Relaxed surfaces of Na3BSe3 (C2/c)

Miller indices refer to the conventional cell with roughly a = 12.3 Å, b = 7.0 Å, c = 8.8 Å, beta = 118.0°. A slab's termination, or an adsorbate's site, needn't be the most stable one. Unless it was free, the lattice is the bulk crystal's, which may come from another functional.

A (11-1) slab (4 B, 12 Na and 12 Se atoms), relaxed in r2SCAN:
28
Lattice="7.0404 0 0 -0.0708 8.7123 0 0 0 24.9997" pbc="T T F"
Se 6.796 3.431 7.359
Na 1.835 5.339 7.98
Na 4.927 1.33 8.212
B 0.692 2.724 8.905
Se 2.656 2.805 9.09
Se 3.911 7.127 9.088
Na 5.408 4.606 9.636
Na 2.005 0.283 10.263
Se 6.694 1.966 10.449
B 2.991 6.307 10.645
Se 1.018 6.275 10.736
Na 5.557 8.03 11.448
Na 1.852 3.529 11.859
Se 4.044 5.482 12.092
Se 3.296 0.81 12.908
Na 5.489 2.763 13.141
Na 1.713 6.974 13.552
Se 6.322 0.017 14.264
B 4.278 8.698 14.355
Se 0.647 4.326 14.55
Na 5.335 6.009 14.736
Na 1.932 1.686 15.364
Se 4.684 3.487 15.91
Se 3.359 7.878 15.912
B 6.648 3.568 16.095
Na 2.413 4.962 16.788
Na 5.506 0.952 17.02
Se 0.545 2.861 17.64

A (10-1) slab (6 B, 18 Na and 18 Se atoms), relaxed in r2SCAN:
42
Lattice="6.9291 0 0 0 11.246 0 0 0 25.9199" pbc="T T F"
Na 1.277 1.791 7.532
Na 2.187 7.414 7.532
Se 0.497 4.931 7.551
Se 2.967 10.554 7.551
B 3.961 0.555 8.69
B 6.433 6.178 8.69
Se 5.941 0.53 8.764
Se 4.452 6.153 8.764
Na 5.33 3.407 8.983
Na 5.063 9.03 8.983
Se 2.998 1.858 9.836
Se 0.466 7.481 9.836
Na 1.977 4.761 10.062
Na 1.488 10.384 10.062
Na 5.366 0.839 11.604
Na 5.028 6.462 11.604
Se 6.517 3.777 11.808
Se 3.877 9.4 11.808
Na 1.732 2.226 12.96
B 0.573 5.037 12.96
Se 2.557 5.037 12.96
Na 1.732 7.849 12.96
Se 0.908 10.66 12.96
B 2.892 10.66 12.96
Se 3.877 0.674 14.112
Se 6.517 6.297 14.112
Na 5.028 3.613 14.316
Na 5.366 9.236 14.316
Na 1.977 5.313 15.858
Na 1.488 10.936 15.858
Se 0.466 2.593 16.084
Se 2.998 8.216 16.084
Na 5.063 1.045 16.937
Na 5.33 6.668 16.937
Se 4.452 3.922 17.156
B 6.433 3.897 17.23
B 3.961 9.52 17.23
Se 5.941 9.545 17.156
Na 2.187 2.661 18.388
Se 0.497 5.144 18.369
Na 1.277 8.284 18.388
Se 2.967 10.767 18.369

A (110) slab (8 B, 24 Na and 24 Se atoms), relaxed in r2SCAN:
56
Lattice="8.7126 0 0 -3.0875 12.9084 0 0 0 26.495" pbc="T T F"
Na 1.429 8.545 7.747
Se 4.709 1.302 8.209
Se -1.23 7.719 8.158
Na 3.843 3.948 8.362
Na -2.11 10.454 8.402
Se 0.094 0.146 9.103
Se 2.909 6.555 9.067
Na -0.044 5.302 9.397
Na 2.963 11.998 9.415
B -0.462 8.433 9.844
Se 0.424 10.216 9.827
B 5.442 2.008 9.873
Se 6.195 3.832 10.019
Na 2.732 0.642 10.221
Na 5.543 6.966 10.239
B 5.699 12.008 10.745
Se 2.012 3.763 10.783
B 2.809 5.554 10.771
Se 4.87 10.193 10.774
Na 8.127 2.16 11.375
Se -0.524 7.387 11.505
Na 2.265 8.698 11.477
Se 5.383 0.908 11.554
Se 3.62 6.32 12.413
Se -2.221 12.733 12.423
Na -1.31 9.984 12.546
Na 4.629 3.519 12.565
Na 3.886 11.648 13.14
Na 1.235 4.881 13.355
Na 3.58 0.102 13.93
Na 6.432 6.545 13.949
Se 7.342 3.796 14.072
Se 1.502 10.21 14.082
Se 2.826 2.713 14.941
Na 2.857 7.832 15.018
Se 5.645 9.142 14.99
Na 0.082 1.461 15.12
B -0.578 4.521 15.75
Se 0.251 6.337 15.721
B 2.313 10.975 15.724
Se 3.109 12.767 15.712
Na 5.477 2.979 16.274
Na -0.422 9.563 16.256
Se -1.073 12.697 16.476
B 2.767 1.613 16.622
Se 4.697 6.313 16.668
B 5.584 8.097 16.651
Na 2.158 4.532 17.08
Na 5.166 11.227 17.098
Se -0.598 3.475 17.392
Se 2.213 9.975 17.428
Na 7.232 6.076 18.093
Na 1.279 12.581 18.133
Se 3.5 2.319 18.286
Se 6.351 8.811 18.337
Na 3.693 7.984 18.748

A (010) slab (6 B, 18 Na and 18 Se atoms), relaxed in r2SCAN:
42
Lattice="8.7445 0 0 3.0124 10.835 0 0 0 26.8298" pbc="T T F"
Se 2.065 0.024 7.448
Na 7.728 10.081 8.189
Na 8.355 1.139 8.322
Na 4.001 8.45 8.415
B 2.146 0.008 9.416
Se 10.225 9.274 9.395
Se 5.816 1.546 9.543
Se 5.952 9.242 10.343
B 9.587 10.825 10.45
Se 1.417 1.462 10.515
Se 8.12 5.371 10.998
Na 1.958 4.219 11.557
Na 7.296 2.704 11.734
Na 5.593 6.492 11.672
Na 8.968 8.011 11.675
Na 3.92 0.966 11.86
Na 3.59 9.817 11.966
Se 9.624 10.749 12.443
Se 3.005 6.89 12.833
Se 4.528 3.852 12.851
B 8.134 5.366 12.963
B 3.761 5.366 13.867
Se 8.9 3.852 13.978
Se 7.377 6.89 13.997
Se 5.252 10.749 14.387
Na 7.962 9.817 14.864
Na 8.292 0.966 14.969
Na 2.923 2.704 15.096
Na 9.965 6.492 15.157
Na 4.595 8.011 15.155
Na 6.331 4.219 15.273
Se 3.748 5.371 15.832
Se 5.789 1.462 16.314
B 5.215 10.825 16.38
Se 10.325 9.242 16.487
Se 1.444 1.546 17.287
B 6.518 0.008 17.414
Se 5.853 9.274 17.435
Na 8.373 8.45 18.415
Na 3.982 1.139 18.508
Na 3.356 10.081 18.64
Se 6.438 0.024 19.382
